Relaxed structures from a DFT study of the reaction O-H* + SiMe3(NMe2) + MeNH2 → O-SiMe3* + HNMe2 + MeNH2 (first ligand exchange) on α-cristobalite SiO2(101) with 4.9 single silanols per nm²

They can include metastable forms and reference structures, such as a clean host or a free molecule. Learned potentials proposed many of the starting structures, and made any amorphous part.

A slab (C6H36N2O64Si33), relaxed in r2SCAN+rVV10 with the first 40 atoms held:
141
Lattice="12.8567 0 0 -2.0524 12.6918 0 0 0 27.5" pbc="T T F"
H 7.08 2.814 6
H 3.353 5.987 6
H -0.375 9.16 6
H 8.755 12.333 6
H 1.73 0.184 6.474
H 10.859 3.357 6.474
H 7.132 6.53 6.474
H 3.405 9.703 6.474
O 5.86 1.102 7.332
O 2.133 4.275 7.332
O 11.262 7.448 7.332
O 7.535 10.621 7.332
Si 6.589 2.542 7.355
Si 2.862 5.715 7.355
Si -0.866 8.888 7.355
Si 8.264 12.061 7.355
Si 2.254 0.295 7.843
O 9.267 0.518 7.773
Si 11.383 3.467 7.843
O 5.539 3.691 7.773
Si 7.656 6.64 7.843
O 1.812 6.864 7.773
Si 3.929 9.813 7.843
O 10.941 10.037 7.773
O 0 2.816 7.898
O 9.129 5.989 7.898
O 5.402 9.162 7.898
O 1.675 12.335 7.898
Si 5.232 0.017 8.345
O 2.383 1.84 8.29
Si 1.505 3.19 8.345
O 11.512 5.013 8.29
Si 10.634 6.363 8.345
O 7.785 8.186 8.29
Si 6.907 9.536 8.345
O 4.058 11.358 8.29
O 7.806 2.577 8.414
O 4.078 5.75 8.414
O 0.351 8.923 8.414
O 9.481 12.096 8.414
Si 9.109 1.722 8.844
Si 10.776 11.237 8.85
O 10.407 2.681 8.862
Si 5.377 4.891 8.856
O 6.679 5.847 8.864
Si 1.649 8.067 8.855
O 2.956 9.016 8.864
O -0.776 12.19 8.865
O 5.278 0.636 9.831
O 1.537 3.831 9.825
O 10.664 7.013 9.82
O 6.901 10.157 9.836
O 8.954 1.144 10.342
O 10.531 10.664 10.339
O 5.186 4.313 10.355
O 1.442 7.513 10.361
O 0.092 2.154 11.23
O 9.151 5.38 11.205
O 1.751 11.664 11.235
Si 4.608 0.375 11.273
Si 0.878 3.57 11.268
Si 9.975 6.773 11.251
O 5.468 8.537 11.332
Si 6.253 9.956 11.299
O 3.588 1.598 11.569
O -0.146 4.772 11.61
O 8.977 7.991 11.593
O 5.263 11.182 11.636
Si 9.42 1.403 11.867
Si 5.646 4.516 11.896
Si 1.905 7.714 11.901
Si 11.061 10.853 11.856
O -0.332 10.213 12.002
O 7.128 3.923 12.148
O 3.372 7.082 12.131
O 10.879 0.786 12.179
O 9.542 2.98 12.207
O -1.664 12.417 12.242
Si 8.67 4.331 12.347
O 5.743 6.082 12.275
O 2.022 9.263 12.335
O 5.748 0.404 12.419
Si 12.444 1.116 12.374
O 2.034 3.569 12.4
O 11.126 6.745 12.388
Si 4.911 7.461 12.413
O 7.441 9.979 12.4
Si 1.182 10.656 12.384
Si 3.354 2.689 12.739
Si -0.401 5.897 12.745
Si 8.751 9.103 12.749
O 8.346 0.679 12.82
O 4.612 3.705 12.844
O 0.855 6.909 12.843
O 10.028 10.091 12.847
Si 5.062 12.306 12.798
O -0.143 1.784 13.839
O 8.911 5.014 13.812
O 1.309 11.374 13.815
O 5.051 8.069 13.918
H 0.781 1.757 14.134
O 3.02 1.909 14.133
H 9.828 4.987 14.123
H 3.294 0.98 14.179
O -0.753 5.172 14.166
H 5.945 8.299 14.199
O 8.42 8.371 14.168
H -0.406 4.283 14.302
H 8.696 7.452 14.26
O 4.97 11.635 14.251
H 1.898 10.85 14.509
H 6.924 2.048 14.716
H 10.006 2.3 14.712
H 3.631 9.79 14.81
H 5.616 12.008 14.945
H 8.298 12.523 14.864
H 1.819 8.19 15.017
H 7.802 10.882 15.292
N 2.826 9.985 15.399
C 7.928 11.899 15.677
C 6.896 2.028 15.807
C 9.956 2.368 15.799
C 2.216 8.738 15.871
H 6.058 1.39 16.103
H 6.673 3.043 16.147
H 9.848 3.425 16.058
H 10.911 2.021 16.196
H 3.183 10.533 16.172
N 6.636 12.398 16.157
H 2.919 8.086 16.396
Si 8.513 1.438 16.52
H 1.383 8.968 16.535
H 8.687 11.866 16.469
H 5.92 10.496 16.695
C 6.058 11.486 17.143
H 5.08 11.851 17.467
H 6.691 11.372 18.033
C 8.514 1.683 18.377
H 8.482 2.751 18.607
H 9.417 1.276 18.837
H 7.653 1.221 18.863

A slab (C6H36N2O64Si33), relaxed in r2SCAN+rVV10 with the first 40 atoms held:
141
Lattice="12.8567 0 0 -2.0524 12.6918 0 0 0 27.5" pbc="T T F"
H 7.08 2.814 6
H 3.353 5.987 6
H -0.375 9.16 6
H 8.755 12.333 6
H 1.73 0.184 6.474
H 10.859 3.357 6.474
H 7.132 6.53 6.474
H 3.405 9.703 6.474
O 5.86 1.102 7.332
O 2.133 4.275 7.332
O 11.262 7.448 7.332
O 7.535 10.621 7.332
Si 6.589 2.542 7.355
Si 2.862 5.715 7.355
Si -0.866 8.888 7.355
Si 8.264 12.061 7.355
Si 2.254 0.295 7.843
O 9.267 0.518 7.773
Si 11.383 3.467 7.843
O 5.539 3.691 7.773
Si 7.656 6.64 7.843
O 1.812 6.864 7.773
Si 3.929 9.813 7.843
O 10.941 10.037 7.773
O 0 2.816 7.898
O 9.129 5.989 7.898
O 5.402 9.162 7.898
O 1.675 12.335 7.898
Si 5.232 0.017 8.345
O 2.383 1.84 8.29
Si 1.505 3.19 8.345
O 11.512 5.013 8.29
Si 10.634 6.363 8.345
O 7.785 8.186 8.29
Si 6.907 9.536 8.345
O 4.058 11.358 8.29
O 7.806 2.577 8.414
O 4.078 5.75 8.414
O 0.351 8.923 8.414
O 9.481 12.096 8.414
Si 9.102 1.723 8.839
O 10.409 2.672 8.865
Si 5.378 4.891 8.85
O 6.68 5.847 8.863
Si 1.651 8.068 8.852
O 2.956 9.017 8.864
Si 10.776 11.238 8.855
O -0.775 12.19 8.865
O 5.275 0.636 9.833
O 1.55 3.794 9.843
O 10.687 6.993 9.83
O 6.924 10.163 9.831
O 8.862 1.159 10.328
O 5.188 4.308 10.343
O 1.46 7.504 10.356
O 10.538 10.679 10.352
O 9.231 5.288 11.19
O 1.778 11.654 11.243
Si 4.636 0.365 11.29
O 0.135 2.119 11.298
Si 0.938 3.524 11.308
Si 10.021 6.699 11.262
O 5.513 8.507 11.297
Si 6.292 9.928 11.295
O 3.623 1.58 11.626
O -0.089 4.731 11.649
O 9 7.89 11.627
O 5.296 11.137 11.658
Si 9.421 1.337 11.828
O 10.878 0.663 11.943
Si 5.694 4.503 11.868
Si 1.963 7.708 11.881
Si 11.078 10.825 11.873
O -0.305 10.197 11.977
O 7.169 3.871 12.069
O 3.427 7.064 12.099
O 9.588 2.898 12.249
O 5.823 6.069 12.244
Si 8.708 4.253 12.324
O 2.065 9.253 12.318
O -1.679 12.371 12.339
O 5.796 0.373 12.414
Si 12.391 1.053 12.364
O 2.09 3.531 12.44
O 11.165 6.655 12.409
Si 4.969 7.434 12.384
O 7.487 9.922 12.389
Si 1.206 10.636 12.378
O 8.397 0.612 12.835
Si 3.434 2.682 12.798
O 4.665 3.737 12.841
Si -0.319 5.88 12.758
O 0.925 6.903 12.84
Si 8.783 9.033 12.754
O 10.071 10.002 12.845
Si 5.093 12.264 12.814
O 8.888 4.96 13.791
O 1.309 11.328 13.821
O 12.47 1.652 13.872
O 5.105 8.041 13.89
H 12.21 2.569 14.001
O 3.306 1.976 14.244
H 9.747 4.839 14.211
O -0.578 5.181 14.219
H 6.003 8.243 14.182
O 8.437 8.318 14.181
H 3.212 1.015 14.256
H 8.683 7.39 14.261
O 4.979 11.599 14.267
H 1.907 10.821 14.506
H 9.472 2.191 14.809
H 0.186 5.084 14.793
H 3.671 9.781 14.831
H 8.35 12.502 14.867
H 1.919 8.131 15.031
H 5.667 11.88 14.96
H 7.964 10.792 15.097
N 2.857 9.958 15.414
H 6.516 1.571 15.514
C 8.046 11.757 15.602
C 9.674 2.223 15.881
C 2.271 8.702 15.889
H 10.731 1.998 16.039
H 9.484 3.242 16.227
H 3.192 10.523 16.185
N 6.747 12.109 16.182
H 2.974 8.078 16.449
H 8.836 11.67 16.361
H 1.41 8.919 16.522
H 6.109 10.123 16.468
C 6.773 1.501 16.573
Si 8.565 1.055 16.815
H 6.096 0.77 17.023
H 6.553 2.469 17.031
C 6.263 11.037 17.052
H 5.308 11.316 17.502
H 6.968 10.808 17.863
C 9.009 1.099 18.633
H 10.027 0.738 18.803
H 8.957 2.122 19.013
H 8.335 0.491 19.239

A slab (C6H36N2O64Si33), relaxed in r2SCAN+rVV10 with the first 40 atoms held:
141
Lattice="12.8567 0 0 -2.0524 12.6918 0 0 0 27.5" pbc="T T F"
H 7.08 2.814 6
H 3.353 5.987 6
H -0.375 9.16 6
H 8.755 12.333 6
H 1.73 0.184 6.474
H 10.859 3.357 6.474
H 7.132 6.53 6.474
H 3.405 9.703 6.474
O 5.86 1.102 7.332
O 2.133 4.275 7.332
O 11.262 7.448 7.332
O 7.535 10.621 7.332
Si 6.589 2.542 7.355
Si 2.862 5.715 7.355
Si -0.866 8.888 7.355
Si 8.264 12.061 7.355
Si 2.254 0.295 7.843
O 9.267 0.518 7.773
Si 11.383 3.467 7.843
O 5.539 3.691 7.773
Si 7.656 6.64 7.843
O 1.812 6.864 7.773
Si 3.929 9.813 7.843
O 10.941 10.037 7.773
O 0 2.816 7.898
O 9.129 5.989 7.898
O 5.402 9.162 7.898
O 1.675 12.335 7.898
Si 5.232 0.017 8.345
O 2.383 1.84 8.29
Si 1.505 3.19 8.345
O 11.512 5.013 8.29
Si 10.634 6.363 8.345
O 7.785 8.186 8.29
Si 6.907 9.536 8.345
O 4.058 11.358 8.29
O 7.806 2.577 8.414
O 4.078 5.75 8.414
O 0.351 8.923 8.414
O 9.481 12.096 8.414
Si 10.775 11.238 8.849
Si 9.106 1.721 8.851
O 10.408 2.676 8.863
Si 5.376 4.891 8.857
O 6.681 5.844 8.865
Si 1.65 8.067 8.858
O 2.956 9.017 8.864
O -0.774 12.188 8.865
O 5.287 0.639 9.828
O 1.534 3.82 9.83
O 10.667 7 9.825
O 6.923 10.167 9.828
O 10.528 10.67 10.34
O 8.922 1.157 10.352
O 5.169 4.334 10.363
O 1.451 7.53 10.372
O 0.095 2.131 11.236
O 9.206 5.317 11.214
O 5.495 8.474 11.244
O 1.759 11.651 11.208
Si 4.613 0.365 11.264
Si 0.88 3.549 11.275
Si 9.992 6.733 11.258
Si 6.262 9.904 11.27
O 3.589 1.58 11.565
O -0.138 4.755 11.624
O 8.969 7.934 11.597
O 5.233 11.095 11.621
Si 9.392 1.357 11.889
Si 5.638 4.51 11.905
Si 1.906 7.728 11.916
Si 11.042 10.843 11.863
O -0.345 10.208 12.012
O 10.866 0.75 12.13
O 7.127 3.928 12.114
O 3.382 7.122 12.15
O 9.501 2.92 12.29
O 5.727 6.068 12.329
O -1.684 12.4 12.283
O 5.759 0.378 12.405
Si 12.415 1.102 12.376
O 2.039 3.546 12.404
Si 8.671 4.3 12.365
O 11.145 6.735 12.393
Si 4.932 7.47 12.393
O 1.999 9.276 12.367
O 7.429 9.924 12.39
Si 1.171 10.673 12.368
Si 3.357 2.663 12.742
Si 8.742 9.054 12.746
O 8.342 0.564 12.818
O 4.616 3.678 12.848
Si -0.386 5.883 12.759
O 0.868 6.901 12.849
O 10.014 10.051 12.835
Si 5.043 12.229 12.769
O -0.218 1.798 13.836
O 8.88 5.026 13.815
O 5.139 8.193 13.845
O 1.298 11.48 13.752
H 3.245 0.91 14.109
O 3.044 1.862 14.128
H 0.674 1.721 14.199
H 9.771 4.96 14.184
O -0.717 5.162 14.183
H 8.685 7.393 14.24
H 6.045 8.197 14.183
O 8.406 8.314 14.16
H 4.827 10.568 14.234
O 4.893 11.53 14.225
H -0.401 4.258 14.296
H 7.012 2.557 14.409
H -0.847 8.765 14.363
H 1.275 10.947 14.658
H -1.14 11.864 14.963
H 1.558 8.306 15.194
H 5.928 0.586 15.423
C -1.084 8.638 15.422
H 3.045 9.237 15.382
C 6.965 2.339 15.484
H 10.683 8.624 15.505
H 4.976 1.892 15.563
H -0.71 7.662 15.741
H 7.904 1.861 15.77
C 2.084 9.002 15.847
N 5.847 1.485 15.885
H 6.905 3.291 16.014
N 1.304 10.232 16.023
C -1.261 11.638 16.025
H 10.524 11.566 16.227
H 3.016 11.408 16.371
Si -0.413 10.034 16.453
H -0.877 12.485 16.599
H 2.288 8.502 16.803
C 2.052 11.198 16.839
H 1.508 12.141 16.914
H 2.24 10.822 17.852
C -0.582 9.655 18.273
H -0.03 8.754 18.55
H 11.226 9.486 18.53
H -0.221 10.476 18.896

A slab (C6H36N2O64Si33), relaxed in r2SCAN+rVV10 with the first 40 atoms held:
141
Lattice="12.8567 0 0 -2.0524 12.6918 0 0 0 27.5" pbc="T T F"
H 7.08 2.814 6
H 3.353 5.987 6
H -0.375 9.16 6
H 8.755 12.333 6
H 1.73 0.184 6.474
H 10.859 3.357 6.474
H 7.132 6.53 6.474
H 3.405 9.703 6.474
O 5.86 1.102 7.332
O 2.133 4.275 7.332
O 11.262 7.448 7.332
O 7.535 10.621 7.332
Si 6.589 2.542 7.355
Si 2.862 5.715 7.355
Si -0.866 8.888 7.355
Si 8.264 12.061 7.355
Si 2.254 0.294 7.843
O 9.266 0.518 7.774
Si 11.383 3.467 7.843
O 5.539 3.691 7.774
Si 7.656 6.64 7.843
O 1.812 6.864 7.774
Si 3.929 9.813 7.843
O 10.942 10.037 7.774
O 0 2.816 7.898
O 9.129 5.989 7.898
O 5.402 9.162 7.898
O 1.675 12.335 7.898
Si 5.232 0.017 8.345
O 2.383 1.84 8.29
Si 1.505 3.19 8.345
O 11.512 5.013 8.29
Si 10.634 6.363 8.345
O 7.785 8.186 8.29
Si 6.907 9.536 8.345
O 4.058 11.358 8.29
O 7.806 2.577 8.414
O 4.078 5.75 8.414
O 0.351 8.923 8.414
O 9.48 12.096 8.414
Si 9.109 1.72 8.853
O 10.407 2.68 8.863
Si 5.378 4.893 8.855
O 6.68 5.849 8.863
Si 1.65 8.065 8.85
O 2.953 9.02 8.865
Si 10.778 11.238 8.853
O -0.775 12.19 8.865
O 5.219 0.629 9.843
O 1.525 3.849 9.81
O 10.664 7.006 9.822
O 6.931 10.181 9.821
O 1.455 7.477 10.343
O 10.557 10.664 10.347
O 8.952 1.156 10.36
O 5.195 4.334 10.36
O 0.114 2.15 11.231
Si 0.86 3.589 11.248
O 9.169 5.357 11.219
O 5.44 8.541 11.228
Si 4.577 0.438 11.317
Si 9.976 6.761 11.253
Si 6.248 9.946 11.256
O 1.707 11.732 11.35
O -0.197 4.773 11.566
O 8.966 7.976 11.579
O 5.247 11.164 11.589
O 3.606 1.681 11.658
Si 9.422 1.388 11.896
Si 5.652 4.562 11.898
Si 1.913 7.693 11.879
Si 11.051 10.853 11.878
O 3.389 7.09 12.141
O -0.348 10.203 12.085
O 10.894 0.8 12.183
O 7.121 3.944 12.168
O 9.511 2.958 12.266
O 5.787 6.136 12.256
O 2.02 9.252 12.265
O -1.671 12.413 12.27
O 5.778 0.439 12.409
Si 12.459 1.129 12.391
O 2.014 3.665 12.365
Si 8.669 4.328 12.373
O 11.123 6.753 12.395
Si 4.929 7.497 12.364
O 7.405 9.946 12.387
Si 1.184 10.634 12.425
Si -0.407 5.885 12.724
Si 8.725 9.083 12.735
Si 5.059 12.28 12.75
O 8.361 0.611 12.832
Si 3.322 2.807 12.804
O 0.86 6.89 12.817
O 9.993 10.083 12.84
O 4.6 3.814 12.862
O -0.109 1.819 13.84
O 8.908 5.034 13.829
O 5.132 8.201 13.827
O 1.396 11.25 13.892
H 0.82 1.811 14.131
O -0.724 5.144 14.143
H 6.046 8.228 14.145
O 8.375 8.328 14.14
O 2.942 2.174 14.225
H 9.82 4.996 14.153
H 8.667 7.411 14.219
H 4.782 10.602 14.183
O 4.896 11.559 14.2
H -0.373 4.252 14.254
H -0.971 8.664 14.338
H 6.261 2.158 14.374
H 1.329 10.644 14.705
H 3.683 1.68 14.763
H 5.051 0.133 14.955
H 1.412 7.896 15.092
H 2.968 8.707 15.278
H -0.923 11.725 15.263
C 6.1 1.846 15.405
C -1.193 8.443 15.385
N 4.901 0.998 15.468
H 10.579 8.507 15.501
H -0.893 7.413 15.591
H 7.003 1.341 15.76
C 2.015 8.495 15.772
H 5.937 2.745 15.999
N 1.33 9.748 16.099
C -1.099 11.371 16.282
H 4.713 0.733 16.428
H 10.677 11.352 16.446
Si -0.389 9.665 16.529
H 3.095 10.833 16.477
H 2.23 7.896 16.668
C 2.16 10.566 16.981
H -0.682 12.112 16.968
H 1.635 11.487 17.242
H 2.416 10.042 17.911
C -0.582 9.123 18.309
H -0.122 8.147 18.479
H 11.218 9.037 18.573
H -0.128 9.833 19.004

A slab (C3H24O64Si33), relaxed in r2SCAN+rVV10 with the first 40 atoms held:
124
Lattice="12.8567 0 0 -2.0524 12.6918 0 0 0 27.5" pbc="T T F"
H 7.08 2.814 6
H 3.353 5.987 6
H -0.375 9.16 6
H 8.755 12.333 6
H 1.73 0.184 6.474
H 10.859 3.357 6.474
H 7.132 6.53 6.474
H 3.405 9.703 6.474
O 5.86 1.102 7.332
O 2.133 4.275 7.332
O 11.262 7.448 7.332
O 7.535 10.621 7.332
Si 6.589 2.542 7.355
Si 2.862 5.715 7.355
Si -0.866 8.888 7.355
Si 8.264 12.061 7.355
Si 2.254 0.295 7.843
O 9.267 0.518 7.773
Si 11.383 3.467 7.843
O 5.539 3.691 7.773
Si 7.656 6.64 7.843
O 1.812 6.864 7.773
Si 3.929 9.813 7.843
O 10.941 10.037 7.773
O 0 2.816 7.898
O 9.129 5.989 7.898
O 5.402 9.162 7.898
O 1.675 12.335 7.898
Si 5.232 0.017 8.345
O 2.383 1.84 8.29
Si 1.505 3.19 8.345
O 11.512 5.013 8.29
Si 10.634 6.363 8.345
O 7.785 8.186 8.29
Si 6.907 9.536 8.345
O 4.058 11.358 8.29
O 7.806 2.577 8.414
O 4.078 5.75 8.414
O 0.351 8.923 8.414
O 9.481 12.096 8.414
Si 10.774 11.238 8.847
Si 9.108 1.721 8.852
O 10.409 2.678 8.863
Si 5.378 4.893 8.855
O 6.681 5.847 8.863
Si 1.649 8.066 8.855
O 2.953 9.019 8.864
O -0.773 12.186 8.867
O 5.256 0.614 9.845
O 1.532 3.829 9.824
O 10.671 7.009 9.82
O 6.927 10.175 9.825
O 10.516 10.668 10.335
O 8.94 1.157 10.355
O 5.19 4.332 10.36
O 1.449 7.506 10.358
O 0.137 2.113 11.236
O 9.212 5.328 11.206
O 5.471 8.513 11.24
Si 4.619 0.38 11.308
Si 0.877 3.553 11.266
Si 9.996 6.744 11.254
Si 6.264 9.928 11.27
O 1.758 11.669 11.328
O 3.614 1.607 11.624
O -0.172 4.731 11.612
O 8.97 7.941 11.593
O 5.257 11.138 11.618
Si 9.419 1.371 11.889
Si 5.671 4.54 11.894
Si 1.919 7.683 11.899
Si 11.04 10.828 11.854
O -0.35 10.173 11.975
O 10.893 0.761 12.139
O 7.146 3.933 12.129
O 3.399 7.087 12.118
O 9.533 2.937 12.271
O 5.779 6.104 12.285
O 2.007 9.233 12.347
O -1.665 12.38 12.282
O 5.778 0.397 12.434
Si 12.448 1.091 12.38
O 2.042 3.596 12.387
Si 8.693 4.31 12.362
O 11.154 6.747 12.385
Si 4.938 7.48 12.376
O 7.43 9.926 12.39
Si 1.151 10.607 12.39
Si -0.395 5.868 12.746
Si 8.74 9.053 12.749
O 8.364 0.601 12.831
Si 3.368 2.741 12.752
O 4.629 3.747 12.846
O 0.887 6.851 12.831
O 10.016 10.046 12.835
Si 5.075 12.255 12.787
O -0.164 1.781 13.839
O 8.914 5.03 13.812
O 5.111 8.183 13.838
O 1.206 11.272 13.857
H 0.752 1.776 14.151
O 3.012 2.027 14.175
H 9.811 4.974 14.168
O -0.748 5.16 14.17
H 6.008 8.202 14.195
O 8.414 8.316 14.163
O 4.953 11.554 14.237
H 3.408 1.164 14.334
H -0.398 4.275 14.321
H 8.696 7.398 14.254
H 4.774 10.608 14.263
H 0.181 8.438 14.767
H -1.222 9.514 14.824
C -0.276 9.268 15.312
Si 0.871 10.73 15.407
H 2.938 9.413 15.681
H -0.857 12.459 15.764
C 2.481 10.259 16.202
H 3.19 11.089 16.187
H -0.507 8.909 16.318
C 0.051 12.15 16.287
H 2.754 0.33 16.388
H 2.329 9.961 17.242
H -0.241 11.85 17.296

A slab (C3H24O64Si33), relaxed in r2SCAN+rVV10 with the first 40 atoms held:
124
Lattice="12.8567 0 0 -2.0524 12.6918 0 0 0 27.5" pbc="T T F"
H 7.08 2.814 6
H 3.353 5.987 6
H -0.375 9.16 6
H 8.755 12.333 6
H 1.73 0.184 6.474
H 10.859 3.357 6.474
H 7.132 6.53 6.474
H 3.405 9.703 6.474
O 5.86 1.102 7.332
O 2.133 4.275 7.332
O 11.262 7.448 7.332
O 7.535 10.621 7.332
Si 6.589 2.542 7.355
Si 2.862 5.715 7.355
Si -0.866 8.888 7.355
Si 8.264 12.061 7.355
Si 2.254 0.295 7.843
O 9.267 0.518 7.773
Si 11.383 3.467 7.843
O 5.539 3.691 7.773
Si 7.656 6.64 7.843
O 1.812 6.864 7.773
Si 3.929 9.813 7.843
O 10.941 10.037 7.773
O 0 2.816 7.898
O 9.129 5.989 7.898
O 5.402 9.162 7.898
O 1.675 12.335 7.898
Si 5.232 0.017 8.345
O 2.383 1.84 8.29
Si 1.505 3.19 8.345
O 11.512 5.013 8.29
Si 10.634 6.363 8.345
O 7.785 8.186 8.29
Si 6.907 9.536 8.345
O 4.058 11.358 8.29
O 7.806 2.577 8.414
O 4.078 5.75 8.414
O 0.351 8.923 8.414
O 9.481 12.096 8.414
Si 9.107 1.722 8.849
O 10.408 2.677 8.863
Si 5.377 4.89 8.852
O 6.679 5.848 8.863
Si 1.65 8.064 8.854
O 2.952 9.02 8.864
Si 10.78 11.238 8.854
O -0.774 12.194 8.864
O 5.253 0.659 9.821
O 1.526 3.831 9.823
O 10.662 7.012 9.819
O 6.894 10.166 9.833
O 5.189 4.296 10.342
O 8.929 1.156 10.351
O 1.456 7.493 10.354
O 10.588 10.677 10.359
O 0.053 2.184 11.24
O 9.149 5.388 11.219
O 1.727 11.694 11.232
Si 4.567 0.419 11.255
Si 0.846 3.598 11.261
Si 9.966 6.787 11.25
O 5.431 8.559 11.315
Si 6.234 9.965 11.292
O 3.545 1.63 11.572
O -0.169 4.81 11.584
O 8.969 8.014 11.566
O 5.248 11.2 11.626
Si 9.389 1.408 11.883
Si 5.647 4.528 11.879
Si 1.915 7.702 11.895
Si 11.05 10.892 11.897
O 10.847 0.783 12.173
O 9.522 2.98 12.229
O 7.122 3.928 12.151
O 5.759 6.099 12.214
O 3.378 7.083 12.156
O -0.335 10.287 12.152
O 2.033 9.27 12.265
O -1.692 12.459 12.274
O 5.712 0.446 12.393
Si 12.399 1.152 12.388
O 2 3.61 12.395
Si 8.663 4.34 12.362
O 11.115 6.781 12.389
Si 4.923 7.468 12.41
O 7.416 9.982 12.398
Si 1.215 10.655 12.373
Si 3.325 2.742 12.732
Si -0.415 5.922 12.738
Si 8.731 9.109 12.739
O 8.312 0.671 12.834
O 4.593 3.741 12.825
O 0.847 6.928 12.835
O 9.999 10.109 12.846
Si 5.014 12.328 12.768
O -0.217 1.846 13.846
O 8.9 5.029 13.823
O 1.457 11.348 13.834
O 5.122 8.046 13.91
O 2.992 1.992 14.142
O -0.766 5.181 14.146
O 8.399 8.346 14.139
H 3.318 1.091 14.243
H 0.692 1.808 14.176
H 9.81 4.995 14.152
H 8.702 7.435 14.234
H 6.033 8.187 14.199
H 2.35 11.245 14.189
O 4.774 11.647 14.202
H -0.412 4.294 14.281
H 7.727 12.028 14.914
H 7.444 10.36 15.424
H 7.627 1.529 15.715
C 7.238 11.404 15.667
Si 5.414 11.753 15.742
H 4.609 9.491 16.285
C 7.142 0.789 16.356
H 6.072 1.011 16.371
H 7.711 11.617 16.63
C 4.504 10.479 16.739
H 3.436 10.704 16.801
H 7.523 0.929 17.37
H 4.887 10.426 17.76

A slab (C3H24O64Si33), relaxed in r2SCAN+rVV10 with the first 40 atoms held:
124
Lattice="12.8567 0 0 -2.0524 12.6918 0 0 0 27.5" pbc="T T F"
H 7.08 2.814 6
H 3.353 5.987 6
H -0.375 9.16 6
H 8.755 12.333 6
H 1.73 0.184 6.474
H 10.859 3.357 6.474
H 7.132 6.53 6.474
H 3.405 9.703 6.474
O 5.86 1.102 7.332
O 2.133 4.275 7.332
O 11.262 7.448 7.332
O 7.535 10.621 7.332
Si 6.589 2.542 7.355
Si 2.862 5.715 7.355
Si -0.866 8.888 7.355
Si 8.264 12.061 7.355
Si 2.254 0.295 7.843
O 9.267 0.518 7.773
Si 11.383 3.467 7.843
O 5.539 3.691 7.773
Si 7.656 6.64 7.843
O 1.812 6.864 7.773
Si 3.929 9.813 7.843
O 10.941 10.037 7.773
O 0 2.816 7.898
O 9.129 5.989 7.898
O 5.402 9.162 7.898
O 1.675 12.335 7.898
Si 5.232 0.017 8.345
O 2.383 1.84 8.29
Si 1.505 3.19 8.345
O 11.512 5.013 8.29
Si 10.634 6.363 8.345
O 7.785 8.186 8.29
Si 6.907 9.536 8.345
O 4.058 11.358 8.29
O 7.806 2.577 8.414
O 4.078 5.75 8.414
O 0.351 8.923 8.414
O 9.481 12.096 8.414
Si 9.108 1.722 8.847
O 10.408 2.678 8.863
Si 5.377 4.89 8.853
O 6.679 5.848 8.864
Si 1.649 8.065 8.854
O 2.953 9.019 8.864
Si 10.78 11.238 8.853
O -0.774 12.193 8.864
O 5.261 0.654 9.824
O 1.531 3.831 9.824
O 10.657 7.011 9.821
O 6.896 10.162 9.835
O 8.932 1.151 10.346
O 5.19 4.295 10.344
O 1.443 7.497 10.353
O 10.583 10.675 10.356
O 0.066 2.172 11.234
O 9.157 5.379 11.223
O 1.746 11.673 11.226
Si 4.58 0.402 11.259
Si 0.856 3.587 11.262
Si 9.971 6.779 11.256
O 5.454 8.539 11.318
Si 6.244 9.952 11.297
O 3.551 1.606 11.58
O -0.162 4.795 11.591
O 8.972 8.001 11.587
O 5.248 11.176 11.64
Si 9.399 1.398 11.875
Si 5.653 4.515 11.881
Si 1.917 7.692 11.891
Si 11.057 10.886 11.891
O 7.129 3.915 12.145
O 3.381 7.065 12.12
O -0.329 10.272 12.129
O 10.858 0.772 12.158
O 9.532 2.969 12.225
O 5.761 6.083 12.231
O 2.038 9.256 12.28
O -1.678 12.451 12.273
O 5.721 0.424 12.403
Si 12.408 1.142 12.382
O 2.012 3.595 12.394
Si 8.67 4.327 12.362
O 11.125 6.771 12.389
Si 4.92 7.452 12.404
O 7.426 9.979 12.402
Si 1.219 10.641 12.366
Si 3.333 2.723 12.735
Si -0.408 5.91 12.742
O 8.322 0.658 12.82
O 4.604 3.719 12.826
O 0.857 6.913 12.837
Si 8.741 9.107 12.751
O 10.01 10.106 12.846
Si 5.029 12.313 12.775
O -0.215 1.837 13.84
O 8.903 5.007 13.827
O 1.431 11.35 13.825
O 5.068 8.035 13.907
O 3.002 1.976 14.147
H 3.293 1.06 14.232
H 0.692 1.801 14.174
H 9.813 4.976 14.155
O -0.76 5.173 14.152
H 5.958 8.228 14.224
O 8.415 8.373 14.165
H 2.318 11.27 14.196
O 4.813 11.64 14.214
H -0.41 4.285 14.286
H 8.714 7.464 14.278
H 9.415 0.231 15.514
H 8.124 1.422 15.669
Si 5.176 11.808 15.831
H 6.757 9.911 15.938
C 8.49 0.465 16.046
H 5.097 9.377 16.24
H 5.213 0.489 16.255
C 5.818 10.174 16.433
H 2.821 11.47 16.565
C 3.573 12.257 16.67
H 8.734 0.592 17.103
H 6.01 10.203 17.508
H 3.721 12.418 17.74
